Relaxed crystal structures

Ti6GaSn (P-6m2), relaxed in PBEsol:
{"group": "P-6m2", "cell": {"a": 5.738, "c": 4.656}, "sites": [["Ti", "3j", 0.5009, 0.4991, 0], ["Ti", "3k", 0.8356, 0.1644, 0.5], ["Ga", "1a", 0, 0, 0], ["Sn", "1d", "1/3", "2/3", 0.5]]}
